Relaxed structures: Fm-3m Ac(100) on F-43m InAs(100)

5 cells of Ac(100) on 4 of InAs(100), with [031] along [01-1]; the film is strained by −3.8% and −3.8% in the plane and +8.0% along its normal. The learned potential PET-MAD placed the film on the substrate, for up to three pairs of terminations. DFT then relaxed up to 6 Å on each side of the interface, with the rest of the substrate held and the rest of the film rigid, and the same atoms of each slab alone.

The strained slab of Fm-3m Ac(100) alone (Ac25), relaxed in r2SCAN+rVV10:
25
Lattice="0 8.6093 0 -8.6093 0 0 0 0 25.6" pbc="T T F"
Ac -4.341 0.079 7.139
Ac -0.897 1.801 7.139
Ac -6.062 3.523 7.139
Ac -2.619 5.245 7.139
Ac -7.784 6.967 7.139
Ac -6.922 0.938 9.932
Ac -3.479 2.66 9.932
Ac -0.035 4.382 9.932
Ac -5.2 6.104 9.932
Ac -1.757 7.826 9.932
Ac -4.338 0.075 12.774
Ac -0.895 1.797 12.774
Ac -6.06 3.519 12.774
Ac -2.616 5.241 12.774
Ac -7.782 6.963 12.774
Ac -6.925 0.948 15.642
Ac -3.481 2.67 15.642
Ac -0.037 4.391 15.642
Ac -5.203 6.113 15.642
Ac -1.759 7.835 15.642
Ac -4.349 0.091 18.365
Ac -0.905 1.813 18.365
Ac -6.07 3.535 18.365
Ac -2.627 5.257 18.365
Ac -7.792 6.979 18.365
